Relaxed structures from a DFT study of interstitial H in amorphous In-Ga oxide (In:Ga = 1:2)

They can include metastable forms and reference structures, such as a clean host or a free molecule. Learned potentials proposed many of the starting structures, and made any amorphous part.

A periodic cell (Ga48HIn24O108, charge +1), relaxed in HSE06:
181
Lattice="13.0232 0 0 0 13.0232 0 0 0 13.0232" pbc="T T T"
In 6.535 0.08 0.035
O 2.219 10.503 0.059
O 0.452 7.283 0.182
Ga 9.262 8.077 0.539
Ga 11.297 10.59 0.477
O 0.471 2.309 0.575
O 9.279 3.346 0.566
O 8.47 6.277 0.645
O 9.582 9.958 0.586
O 2.923 1.015 0.679
O 11.97 4.486 0.834
Ga 2.708 12.182 0.821
Ga 7.46 3.425 0.987
In 3.532 4.899 0.983
In 2.213 8.467 1.141
O 8.972 12.487 1.085
Ga 0.446 5.728 1.226
O 11.076 1.312 1.291
O 6.791 1.744 1.397
O 0.893 12.765 1.503
O 6.873 9.478 1.556
In 5.102 10.624 1.555
In 5.803 7.553 1.724
Ga 8.159 10.861 1.725
Ga 11.977 2.924 1.923
O 4.171 8.793 1.932
Ga 1.663 1.688 2.005
O 5.217 5.528 1.963
O 2.186 6.344 1.974
O 6.583 12.129 2.024
O 11.618 10.804 2.247
O 2.653 3.554 2.346
O 3.528 11.69 2.43
O 9.341 8.24 2.464
In 10.06 0.036 2.748
O 1.478 9.677 2.668
O 7.647 4.07 2.764
Ga 6.797 0.734 3.001
O 0.195 2.243 3.098
O 12.987 5.372 3.053
O 9.998 5.657 3.079
In 0.374 11.514 3.062
O 2.761 1.145 3.445
O 10.709 2.914 3.405
O 6.841 6.81 3.447
Ga 6.119 4.95 3.469
Ga 8.683 6.904 3.472
In 10.563 9.512 3.533
O 8.963 11.025 3.489
Ga 3.597 2.707 3.722
Ga 9.294 3.997 3.65
O 8.461 0.919 3.828
In 1.907 5.255 3.856
Ga 11.576 6.174 3.887
O 11.965 7.967 3.9
Ga 2.713 10.097 3.975
O 5.348 0.809 4.096
Ga 3.748 12.701 4.113
O 5.12 3.562 4.171
O 11.543 12.853 4.239
O 1.867 11.771 4.532
O 4.345 10.818 4.589
O 3.651 5.915 4.745
O 12.668 10.313 4.78
In 12.061 2.054 4.854
O 2.625 3.575 5.113
Ga 0.257 8.399 5.166
O 2.025 8.93 5.238
O 8.69 7.246 5.303
O 8.987 4.471 5.38
O 0.979 6.553 5.527
H 0.221 10.678 5.479
O 6.32 5.241 5.599
O 4.729 8.202 5.566
O 10.223 9.939 5.61
In 8.257 11.036 5.593
O 11.195 6.023 5.734
In 6.599 7.356 5.651
Ga 11.323 11.69 5.722
O 12.953 3.874 5.776
Ga 4.446 4.596 5.796
In 8.716 1.049 5.946
O 3.636 0.197 5.976
O 6.905 9.542 5.964
Ga 5.069 9.931 5.953
O 0.6 1.38 6.081
In 2.998 7.293 6.215
O 7.027 12.668 6.226
In 5.379 1.368 6.253
O 10.584 1.922 6.383
O 7.262 2.371 6.419
Ga 1.435 2.962 6.353
In 1.717 12.763 6.439
Ga 7.55 4.116 6.466
Ga 12.771 5.516 6.49
Ga 9.507 6.085 6.546
O 9.756 12.3 6.527
O 12.844 11.73 6.784
O 12.466 8.461 6.915
O 4.66 3.234 6.989
Ga 10.686 8.933 7.127
O 4.127 5.875 7.457
O 8.526 4.973 7.841
O 6.627 7.49 7.789
O 9.744 7.517 7.828
O 4.995 10.022 7.842
O 1.9 3.394 8.032
O 2.353 8.37 7.991
O 7.904 10.893 7.952
Ga 11.125 1.795 8.117
Ga 6.814 9.353 8.095
O 5.551 0.7 8.204
Ga 6.769 12.368 8.239
O 0.007 5.822 8.253
O 10.663 10.305 8.345
In 0.444 7.863 8.62
Ga 9.582 11.847 8.614
Ga 12.736 12.032 8.591
O 1.327 12.955 8.592
Ga 5.37 6.528 8.738
O 11.216 0.034 8.77
In 3.767 4.055 8.757
O 8.329 0.237 8.892
O 12.32 2.991 8.851
Ga 3.65 9.244 8.922
Ga 0.727 4.308 9.176
O 9.857 2.567 9.303
O 12.935 10.504 9.63
Ga 8.563 4.51 9.688
O 5.393 5.067 9.809
O 4.547 7.844 9.787
O 7.465 9.124 9.788
O 2.262 5.175 9.872
In 9.018 7.747 9.89
Ga 5.125 0.808 9.958
O 5.841 11.996 10.03
Ga 8.467 1.615 10.07
O 4.47 2.605 10.069
O 7.402 3.114 10.084
Ga 1.775 0.577 10.235
Ga 11.192 10.088 10.206
O 3.087 10.36 10.26
Ga 11.307 3.388 10.396
O 7.895 6.104 10.422
O 10.971 8.269 10.37
O 9.777 11.235 10.511
O 0.604 7.874 10.647
O 3.509 0.117 10.71
O 12.85 4.449 10.9
O 10.038 4.649 10.903
O 1.716 2.25 11.034
Ga 5.776 3.67 11.093
Ga 4.484 11.321 11.131
In 1.198 10.496 11.311
In 1.786 6.33 11.449
O 0.79 12.578 11.4
Ga 7.227 9.765 11.51
Ga 4.67 8.027 11.625
O 5.823 1.397 11.674
O 8.856 0.913 11.777
O 11.507 2.116 11.753
O 5.385 9.704 11.769
Ga 12.164 7.905 11.925
O 8.232 8.283 12.008
In 3.64 1.955 12.058
Ga 0.693 3.377 12.123
Ga 9.331 12.092 12.143
Ga 7.329 6.186 12.204
O 12.28 9.766 12.181
O 7.589 11.396 12.277
O 4.309 3.848 12.427
O 3.095 7.59 12.4
O 6.921 4.334 12.493
O 11.162 12.172 12.604
O 5.79 7.038 12.671
In 12.697 0.498 12.866
Ga 10.04 1.864 12.856
O 1.602 4.806 12.935
O 10.81 7.191 12.941
O 4.615 11.941 12.931
In 10.191 5.183 12.996

A periodic cell (Ga48HIn24O108, charge +1), relaxed in r2SCAN:
181
Lattice="13.0232 0 0 0 13.0232 0 0 0 13.0232" pbc="T T T"
In 10.162 5.198 0.014
In 6.563 0.097 0.065
O 2.226 10.498 0.07
O 0.439 7.279 0.187
Ga 11.27 10.639 0.443
O 0.474 2.315 0.579
O 9.27 3.336 0.594
Ga 9.24 8.099 0.575
O 9.556 9.986 0.561
O 8.437 6.297 0.695
O 2.971 1.029 0.754
O 11.975 4.496 0.812
Ga 2.681 12.191 0.823
Ga 7.445 3.456 1.014
In 3.554 4.925 0.966
O 8.912 12.547 1.032
In 2.172 8.484 1.143
Ga 0.443 5.727 1.241
O 11.083 1.306 1.289
O 6.746 1.785 1.427
O 0.896 12.791 1.521
O 6.859 9.489 1.553
In 5.083 10.637 1.569
In 5.781 7.573 1.746
Ga 8.149 10.883 1.711
Ga 11.977 2.942 1.905
Ga 1.677 1.736 2.005
O 5.248 5.525 1.954
O 2.199 6.35 1.975
O 4.12 8.813 2.001
O 6.564 12.144 2.065
O 11.512 11.036 2.191
O 2.753 3.484 2.31
O 3.492 11.704 2.436
O 9.337 8.3 2.494
O 1.384 9.691 2.673
In 10.07 13.019 2.725
O 7.66 4.119 2.78
Ga 6.786 0.763 3.02
O 0.224 2.334 3.102
O 13.005 5.347 3.066
O 10.019 5.708 3.097
In 0.315 11.559 3.108
O 10.718 2.963 3.374
Ga 6.122 4.986 3.492
O 6.83 6.855 3.473
Ga 8.692 6.955 3.51
O 8.974 11.094 3.458
O 2.638 1.149 3.594
In 10.597 9.585 3.565
Ga 3.702 2.651 3.694
Ga 9.306 4.041 3.652
O 8.462 0.947 3.818
In 1.971 5.29 3.852
Ga 11.623 6.216 3.9
O 12.022 7.994 3.893
Ga 2.692 10.051 3.937
O 5.25 0.869 4.043
Ga 3.714 12.645 4.123
O 11.609 0.014 4.232
O 5.19 3.541 4.179
O 4.344 10.767 4.544
O 1.867 11.723 4.551
O 3.775 5.924 4.694
O 12.302 10.442 4.686
H 1.588 1.27 4.754
In 12.031 2.114 4.827
O 2.672 3.593 5.069
Ga 0.13 8.774 5.169
O 1.948 8.917 5.221
O 9.062 4.359 5.426
O 8.641 7.113 5.355
O 1.033 1.312 5.621
O 6.35 5.21 5.627
O 1.099 6.331 5.582
O 4.662 8.198 5.645
O 9.911 9.613 5.588
In 8.266 10.964 5.574
O 11.234 5.968 5.734
In 6.554 7.34 5.673
Ga 11.492 11.818 5.688
Ga 4.476 4.587 5.795
In 8.744 0.993 5.941
O 3.7 0.055 6.017
O 12.92 3.69 5.985
O 6.848 9.521 5.988
Ga 5.021 9.934 5.975
In 5.398 1.338 6.248
In 2.933 7.249 6.218
O 7.029 12.641 6.189
O 10.64 1.842 6.413
O 7.282 2.323 6.449
Ga 1.553 2.976 6.354
O 9.836 12.204 6.444
Ga 7.578 4.072 6.472
Ga 12.801 5.445 6.499
In 1.808 12.559 6.542
Ga 9.537 6.011 6.569
O 12.42 8.479 6.891
O 12.892 11.84 6.86
O 4.615 3.184 6.969
Ga 10.597 8.875 7.099
O 4.119 5.834 7.456
O 6.62 7.473 7.813
O 8.523 4.934 7.861
O 9.788 7.411 7.882
O 4.971 10.05 7.87
O 7.897 10.887 7.946
O 2.311 8.381 7.988
O 1.899 3.278 8.077
Ga 6.792 9.343 8.092
O 5.546 0.688 8.21
Ga 11.088 1.799 8.175
Ga 6.755 12.348 8.236
O 12.994 5.788 8.275
O 10.634 10.258 8.323
O 1.31 0.033 8.614
In 0.388 7.854 8.607
Ga 9.568 11.805 8.587
Ga 5.358 6.514 8.744
Ga 12.725 12.097 8.668
O 11.166 0.032 8.82
O 8.341 0.247 8.822
In 3.769 4.031 8.764
O 12.326 2.945 8.918
Ga 3.62 9.234 8.924
Ga 0.717 4.275 9.184
O 9.831 2.6 9.322
O 12.909 10.53 9.637
Ga 8.547 4.505 9.705
O 5.378 5.059 9.821
O 4.507 7.825 9.786
O 7.445 9.109 9.787
O 2.252 5.159 9.852
In 9.008 7.718 9.891
Ga 5.138 0.804 9.976
Ga 8.439 1.606 10.042
O 5.854 11.993 10.046
O 4.471 2.587 10.078
O 7.373 3.106 10.072
Ga 11.16 10.074 10.173
Ga 1.791 0.603 10.277
O 3.071 10.372 10.255
Ga 11.291 3.413 10.438
O 7.849 6.094 10.429
O 10.971 8.256 10.387
O 9.717 11.194 10.483
O 3.517 0.112 10.738
O 0.603 7.915 10.651
O 12.848 4.476 10.917
O 10.021 4.678 10.926
O 1.733 2.273 11.068
Ga 5.784 3.671 11.102
Ga 4.478 11.321 11.145
In 1.186 10.465 11.317
In 1.762 6.327 11.433
O 0.801 12.575 11.42
Ga 7.207 9.749 11.507
Ga 4.644 8.019 11.623
O 8.821 0.914 11.748
O 5.834 1.406 11.695
O 11.485 2.125 11.772
O 5.361 9.697 11.778
Ga 12.145 7.91 11.946
O 8.206 8.262 12.024
In 3.662 1.956 12.1
Ga 0.688 3.394 12.139
Ga 9.292 12.087 12.101
Ga 7.317 6.212 12.225
O 12.287 9.767 12.216
O 7.556 11.379 12.276
O 4.318 3.87 12.406
O 3.071 7.586 12.411
O 6.938 4.345 12.496
O 11.13 12.194 12.509
O 5.75 7.03 12.687
In 12.676 0.497 12.879
Ga 10.007 1.845 12.865
O 1.611 4.81 12.95
O 4.606 11.955 12.943
O 10.79 7.21 12.978

A periodic cell (Ga48HIn24O108, charge +1), relaxed in HSE06:
181
Lattice="13.0232 0 0 0 13.0232 0 0 0 13.0232" pbc="T T T"
In 6.562 0.075 0.055
O 2.208 10.519 0.082
O 0.452 7.307 0.209
Ga 11.277 10.622 0.449
O 0.468 2.318 0.564
O 9.274 3.341 0.57
Ga 9.26 8.08 0.571
O 9.569 9.965 0.562
O 2.952 1.022 0.732
O 8.47 6.278 0.671
O 11.976 4.511 0.829
Ga 2.687 12.192 0.843
Ga 7.458 3.441 1.005
In 3.551 4.914 0.965
O 8.934 12.51 1.041
In 2.18 8.493 1.14
Ga 0.446 5.746 1.238
O 11.073 1.311 1.295
O 6.778 1.762 1.413
O 0.892 12.796 1.534
O 6.857 9.49 1.564
In 5.088 10.638 1.571
In 5.782 7.571 1.739
Ga 8.161 10.861 1.718
Ga 11.973 2.946 1.896
O 4.139 8.811 1.934
Ga 1.669 1.729 1.995
O 5.226 5.538 1.959
O 2.209 6.348 1.969
O 6.577 12.135 2.042
O 11.525 11.004 2.199
O 2.723 3.488 2.277
O 3.525 11.725 2.444
O 9.341 8.299 2.498
O 1.42 9.702 2.686
In 10.072 13.003 2.721
O 7.656 4.111 2.772
Ga 6.8 0.743 3.009
O 0.215 2.332 3.088
O 13.006 5.402 3.069
O 10.005 5.732 3.124
In 0.315 11.544 3.1
O 10.72 2.994 3.367
Ga 6.118 4.979 3.476
O 6.822 6.85 3.467
Ga 8.678 6.974 3.526
O 8.974 11.081 3.468
O 2.664 1.17 3.58
Ga 9.303 4.062 3.649
In 10.588 9.587 3.581
Ga 3.64 2.714 3.69
O 8.476 0.925 3.805
In 1.956 5.353 3.858
Ga 11.611 6.24 3.906
O 12.013 8.014 3.925
Ga 2.657 10.078 4.001
O 5.304 0.825 4.072
Ga 3.737 12.669 4.12
O 11.604 0.031 4.218
O 5.155 3.551 4.16
O 1.845 11.75 4.55
O 4.308 10.767 4.584
O 3.756 5.938 4.71
O 12.283 10.459 4.702
H 1.579 1.286 4.753
In 12.016 2.128 4.806
O 2.623 3.637 5.047
Ga 0.101 8.797 5.207
O 1.917 8.926 5.259
O 9.06 4.366 5.421
O 8.605 7.1 5.369
O 1.034 1.333 5.609
O 6.341 5.2 5.62
O 1.096 6.332 5.608
O 9.887 9.572 5.594
In 8.275 10.945 5.593
O 11.222 5.98 5.739
In 6.534 7.33 5.684
O 4.654 8.192 5.652
Ga 11.505 11.86 5.685
Ga 4.471 4.598 5.791
In 8.739 0.98 5.917
O 3.691 0.078 6.01
O 12.894 3.686 5.98
O 6.838 9.521 5.998
Ga 5.018 9.923 5.988
In 5.398 1.341 6.242
In 2.927 7.252 6.232
O 7.059 12.629 6.201
Ga 1.535 2.999 6.342
O 10.631 1.824 6.394
O 7.282 2.32 6.412
O 9.84 12.195 6.424
Ga 7.582 4.067 6.461
Ga 12.784 5.437 6.492
In 1.809 12.595 6.536
Ga 9.525 6.018 6.577
O 4.579 3.178 6.943
O 12.412 8.482 6.925
O 12.906 11.871 6.854
Ga 10.586 8.876 7.115
O 4.11 5.827 7.457
O 6.594 7.475 7.815
O 8.523 4.92 7.857
O 9.78 7.411 7.895
O 4.959 10.027 7.88
O 2.31 8.358 8.009
O 7.897 10.881 7.956
O 1.895 3.287 8.062
Ga 6.785 9.341 8.105
O 5.563 0.694 8.199
Ga 11.076 1.798 8.155
Ga 6.773 12.358 8.226
O 12.988 5.762 8.266
O 10.641 10.268 8.322
O 1.319 0.035 8.616
In 0.399 7.803 8.599
Ga 9.572 11.807 8.595
Ga 5.336 6.513 8.744
Ga 12.732 12.107 8.661
O 11.169 0.033 8.792
O 8.347 0.241 8.839
In 3.767 4.018 8.758
O 12.322 2.925 8.905
Ga 3.611 9.226 8.944
Ga 0.714 4.262 9.182
O 9.831 2.589 9.316
Ga 8.562 4.493 9.704
O 12.91 10.564 9.662
O 5.377 5.05 9.806
O 4.499 7.817 9.798
O 7.465 9.103 9.788
O 2.25 5.146 9.851
In 9.013 7.715 9.906
Ga 5.138 0.798 9.963
O 5.842 11.995 10.025
Ga 8.448 1.601 10.054
O 4.492 2.587 10.071
O 7.389 3.102 10.095
Ga 11.167 10.082 10.164
Ga 1.8 0.615 10.274
O 3.063 10.368 10.272
Ga 11.304 3.377 10.436
O 7.883 6.082 10.442
O 10.949 8.284 10.412
O 9.744 11.214 10.485
O 0.562 7.836 10.633
O 3.521 0.112 10.727
O 12.856 4.427 10.911
O 10.042 4.652 10.917
O 1.775 2.278 11.066
Ga 5.781 3.68 11.097
Ga 4.486 11.319 11.138
In 1.183 10.527 11.334
In 1.786 6.33 11.422
O 0.801 12.613 11.425
Ga 7.219 9.741 11.51
Ga 4.652 8.021 11.633
O 5.824 1.377 11.695
O 8.823 0.905 11.759
O 11.47 2.091 11.766
O 5.374 9.694 11.751
Ga 12.159 7.917 11.949
O 8.209 8.257 12.033
In 3.689 1.937 12.099
Ga 0.737 3.394 12.133
Ga 9.305 12.082 12.108
Ga 7.326 6.203 12.227
O 12.317 9.767 12.228
O 7.569 11.378 12.26
O 4.312 3.854 12.41
O 3.067 7.601 12.395
O 6.92 4.343 12.506
O 11.141 12.185 12.534
O 5.766 7.035 12.686
In 12.669 0.502 12.887
Ga 10.005 1.839 12.867
O 1.613 4.835 12.936
O 4.613 11.938 12.94
In 10.183 5.189 13.005
O 10.807 7.197 12.965

A periodic cell (Ga48HIn24O108, charge -1), relaxed in r2SCAN:
181
Lattice="13.0232 0 0 0 13.0232 0 0 0 13.0232" pbc="T T T"
In 6.549 0.082 0.05
In 10.175 5.188 0.019
O 2.345 10.402 0.058
O 0.445 7.199 0.206
Ga 11.278 10.637 0.474
O 0.482 2.285 0.559
O 9.276 3.317 0.575
Ga 9.241 8.089 0.566
O 9.565 9.97 0.55
O 2.981 1.008 0.731
O 8.445 6.282 0.685
O 11.974 4.45 0.794
Ga 2.626 12.166 0.751
Ga 7.449 3.433 1.002
In 3.547 4.926 0.97
O 8.919 12.546 1.01
Ga 0.454 5.667 1.249
In 2.147 8.463 1.161
O 11.094 1.282 1.252
O 6.748 1.764 1.413
O 6.841 9.472 1.539
In 5.045 10.611 1.506
O 0.886 12.776 1.535
Ga 8.129 10.876 1.674
In 5.775 7.552 1.757
Ga 11.993 2.908 1.902
Ga 1.679 1.677 2.003
O 5.254 5.492 1.962
O 2.187 6.332 2.002
O 4.116 8.783 2.007
O 6.557 12.117 2.025
O 11.45 11.116 2.216
O 2.69 3.544 2.343
O 3.461 11.661 2.401
O 9.329 8.288 2.486
O 1.344 9.694 2.675
In 10.091 12.992 2.713
O 7.66 4.08 2.773
Ga 6.799 0.721 3.003
O 12.974 5.284 3.049
O 0.231 2.282 3.09
O 10.016 5.679 3.066
In 0.283 11.584 3.128
O 10.726 2.924 3.363
O 8.941 11.069 3.434
O 2.741 1.138 3.478
Ga 6.115 4.936 3.502
O 6.847 6.819 3.455
Ga 8.701 6.929 3.493
Ga 9.319 4.009 3.638
In 10.59 9.579 3.56
Ga 3.621 2.684 3.722
O 8.479 0.921 3.788
O 12.026 7.976 3.776
In 1.923 5.216 3.864
Ga 11.618 6.199 3.875
Ga 2.683 10.115 3.901
O 5.332 0.766 4.084
Ga 3.712 12.673 4.103
O 5.169 3.484 4.183
O 11.61 13.017 4.248
O 1.847 11.772 4.527
O 4.333 10.812 4.555
O 3.762 5.852 4.673
O 12.301 10.411 4.664
In 12.079 2.112 4.849
O 2.647 3.545 5.136
Ga 0.17 8.709 5.071
O 1.983 8.969 5.202
O 8.653 7.131 5.34
O 9.043 4.394 5.391
O 1.08 6.458 5.464
O 4.705 8.196 5.499
In 8.269 10.967 5.544
O 6.348 5.191 5.586
In 6.571 7.325 5.646
O 9.911 9.626 5.583
O 11.211 5.994 5.707
Ga 11.526 11.791 5.699
Ga 4.469 4.553 5.818
In 8.737 0.998 5.911
O 12.944 3.882 5.854
Ga 5.033 9.921 5.934
O 3.635 0.147 5.991
O 6.865 9.512 5.968
O 0.606 1.361 6.105
In 2.985 7.248 6.111
In 5.384 1.337 6.223
O 7.046 12.629 6.181
O 10.557 1.959 6.354
O 7.274 2.326 6.415
Ga 1.436 2.95 6.378
O 9.849 12.218 6.419
Ga 7.583 4.071 6.452
Ga 12.823 5.599 6.484
In 1.713 12.704 6.469
Ga 9.542 6.037 6.564
O 12.391 8.339 6.723
O 12.906 11.719 6.896
O 4.67 3.179 7.007
Ga 10.657 8.876 7.067
O 4.175 5.811 7.424
O 8.529 4.947 7.84
O 6.624 7.47 7.782
O 5.013 10.045 7.831
O 9.802 7.444 7.897
O 2.556 8.179 7.939
O 7.93 10.884 7.915
O 1.895 3.424 8.05
Ga 11.099 1.898 8.081
Ga 6.827 9.338 8.058
O 5.534 0.655 8.179
Ga 6.762 12.331 8.207
O 0.066 5.945 8.257
O 10.699 10.304 8.273
In 0.532 8.045 8.533
Ga 9.583 11.881 8.482
O 1.306 0.002 8.693
O 11.142 0.132 8.702
O 8.326 0.299 8.742
Ga 5.361 6.516 8.733
H 0.666 9.786 8.691
Ga 12.696 12.15 8.662
O 12.293 3.089 8.829
In 3.771 4.046 8.771
Ga 3.673 9.221 8.898
Ga 0.732 4.395 9.156
O 9.834 2.645 9.295
Ga 8.583 4.495 9.688
O 5.387 5.074 9.836
O 4.596 7.849 9.803
O 7.46 9.11 9.767
Ga 5.18 0.81 9.948
O 2.282 5.185 9.907
In 9.029 7.732 9.908
Ga 8.459 1.615 10.001
O 5.903 11.971 10.028
O 4.493 2.592 10.072
O 7.385 3.114 10.054
Ga 11.04 10.19 10.128
O 3.086 10.346 10.233
O 12.612 11.094 10.151
Ga 1.827 0.516 10.342
Ga 11.321 3.423 10.413
O 7.887 6.088 10.422
O 9.586 11.289 10.394
O 10.902 8.431 10.543
O 3.593 0.097 10.691
O 0.581 7.973 10.715
O 12.879 4.463 10.912
O 10.05 4.679 10.928
O 1.761 2.233 11.046
Ga 5.795 3.673 11.097
Ga 4.488 11.316 11.113
In 1.187 10.378 11.343
In 1.708 6.351 11.46
Ga 7.198 9.748 11.485
Ga 4.643 8.002 11.642
O 8.836 0.927 11.712
O 5.875 1.404 11.666
O 11.505 2.089 11.714
O 5.36 9.688 11.79
O 1.163 12.546 11.759
Ga 12.163 7.963 12.014
O 8.184 8.253 12.025
In 3.686 1.932 12.089
Ga 0.734 3.359 12.115
Ga 9.28 12.101 12.075
Ga 7.328 6.209 12.214
O 7.561 11.353 12.301
O 4.351 3.836 12.438
O 3.093 7.528 12.445
O 6.959 4.337 12.484
O 11.13 12.148 12.462
O 12.508 9.698 12.575
O 5.76 7.01 12.697
Ga 10.031 1.844 12.829
In 12.686 0.453 12.871
O 4.626 11.965 12.904
O 1.628 4.773 12.951
O 10.79 7.197 12.981

A periodic cell (Ga48HIn24O108, charge -1), relaxed in HSE06:
181
Lattice="13.0232 0 0 0 13.0232 0 0 0 13.0232" pbc="T T T"
In 6.615 0.091 0.018
O 10.768 7.169 0.008
O 2.325 10.512 0.046
O 0.442 7.291 0.235
Ga 11.316 10.558 0.43
O 0.463 2.282 0.526
O 9.586 9.933 0.548
O 9.268 3.314 0.562
Ga 9.225 8.062 0.594
O 2.934 1.001 0.687
O 8.434 6.252 0.691
O 11.959 4.485 0.822
Ga 2.65 12.179 0.83
Ga 7.452 3.443 0.996
In 3.542 4.923 0.97
O 8.966 12.517 1.002
In 2.154 8.506 1.123
Ga 0.442 5.726 1.235
O 11.082 1.279 1.257
O 6.789 1.756 1.397
O 6.864 9.468 1.536
In 5.09 10.628 1.467
O 0.877 12.776 1.517
In 5.781 7.555 1.729
Ga 8.169 10.855 1.675
Ga 11.975 2.918 1.875
O 4.148 8.801 1.876
Ga 1.657 1.68 1.982
O 5.232 5.516 1.969
O 2.209 6.359 1.971
O 6.611 12.111 2.001
O 11.499 11.017 2.181
O 2.646 3.576 2.316
O 3.549 11.7 2.407
O 9.335 8.288 2.513
O 1.416 9.738 2.653
In 10.105 12.966 2.7
O 7.654 4.083 2.778
Ga 6.831 0.707 2.981
O 12.983 5.379 3.047
O 0.215 2.288 3.053
O 9.999 5.713 3.119
In 0.277 11.564 3.108
O 2.779 1.172 3.428
O 10.728 2.962 3.353
O 8.98 11.061 3.439
Ga 6.117 4.952 3.49
O 6.825 6.837 3.456
Ga 8.676 6.956 3.531
Ga 9.317 4.033 3.646
In 10.609 9.573 3.577
Ga 3.555 2.759 3.71
O 8.51 0.907 3.761
In 1.914 5.323 3.853
Ga 11.606 6.234 3.892
O 12.026 8.003 3.901
Ga 2.652 10.159 3.961
O 5.389 0.765 4.086
Ga 3.759 12.717 4.077
O 5.112 3.54 4.17
O 11.628 13.002 4.201
O 1.836 11.823 4.489
O 4.297 10.83 4.595
O 3.702 5.927 4.721
O 12.301 10.411 4.695
In 12.071 2.108 4.807
O 2.605 3.615 5.118
Ga 0.151 8.715 5.219
O 1.956 9.011 5.239
O 9.039 4.398 5.403
O 8.599 7.11 5.372
O 1.032 6.537 5.484
O 6.324 5.21 5.591
O 4.673 8.21 5.575
O 9.905 9.553 5.587
In 8.297 10.937 5.561
O 11.204 6.057 5.737
In 6.536 7.34 5.67
Ga 11.552 11.822 5.687
O 12.925 3.874 5.789
Ga 4.434 4.605 5.805
O 3.635 0.217 5.943
In 8.728 0.986 5.873
Ga 5.035 9.939 5.947
O 0.611 1.387 6.041
O 6.854 9.523 5.954
In 5.374 1.395 6.203
In 2.93 7.309 6.181
O 7.092 12.622 6.164
O 10.555 1.915 6.316
O 7.271 2.336 6.352
Ga 1.417 2.973 6.359
Ga 7.565 4.081 6.447
Ga 12.812 5.558 6.444
O 9.866 12.201 6.388
In 1.729 12.758 6.42
Ga 9.523 6.03 6.576
O 12.946 11.756 6.857
O 4.661 3.241 6.992
O 12.468 8.48 6.977
Ga 10.643 8.868 7.104
O 4.107 5.878 7.447
O 8.516 4.933 7.845
O 6.604 7.498 7.805
O 4.993 10.047 7.833
O 9.809 7.417 7.908
O 7.899 10.893 7.922
Ga 11.078 1.873 8.049
O 1.902 3.381 8.04
O 2.366 8.38 7.956
O 5.529 0.675 8.137
Ga 6.795 9.366 8.091
O 0.103 5.822 8.187
Ga 6.782 12.377 8.174
O 10.596 10.287 8.271
Ga 9.585 11.888 8.473
O 1.349 0.047 8.627
Ga 12.748 12.188 8.62
O 11.174 0.111 8.672
O 8.348 0.32 8.714
Ga 5.321 6.557 8.737
In 0.496 7.854 8.725
O 12.285 3.024 8.797
In 3.757 4.068 8.771
Ga 3.618 9.295 8.922
Ga 0.725 4.328 9.16
O 9.833 2.612 9.279
Ga 8.604 4.483 9.697
O 5.383 5.11 9.823
O 4.519 7.885 9.78
O 7.453 9.123 9.793
O 12.776 10.759 9.752
Ga 5.201 0.861 9.917
O 2.268 5.172 9.897
In 8.995 7.735 9.88
Ga 8.463 1.605 10.012
O 4.542 2.634 10.046
O 5.968 12.069 10.018
O 7.403 3.114 10.07
Ga 11.07 10.214 10.103
O 3.205 10.559 10.157
Ga 1.869 0.562 10.28
H 1.424 8.878 10.301
Ga 11.331 3.331 10.411
O 7.932 6.075 10.446
O 9.675 11.377 10.378
O 12.986 7.109 10.584
O 10.745 8.519 10.609
O 3.619 0.16 10.699
O 12.894 4.287 10.895
O 10.07 4.608 10.929
O 1.859 2.24 11.05
Ga 5.797 3.708 11.088
Ga 4.58 11.389 11.099
In 1.268 10.456 11.274
In 1.669 6.341 11.45
Ga 7.203 9.719 11.529
O 0.957 12.572 11.512
Ga 4.611 8.034 11.624
O 8.793 0.903 11.731
O 5.881 1.424 11.67
O 11.435 1.986 11.7
O 5.365 9.702 11.775
Ga 12.073 7.898 11.979
In 3.753 1.911 12.098
Ga 0.833 3.341 12.111
O 8.129 8.21 12.075
Ga 9.318 12.086 12.074
Ga 7.314 6.235 12.219
O 3.002 7.629 12.339
O 7.603 11.337 12.286
O 4.334 3.837 12.44
O 12.481 9.676 12.378
O 6.936 4.355 12.492
O 11.166 12.096 12.465
O 5.704 7 12.668
In 12.672 0.458 12.84
Ga 9.997 1.819 12.846
O 1.614 4.813 12.944
O 4.712 11.997 12.893
In 10.166 5.168 13.006
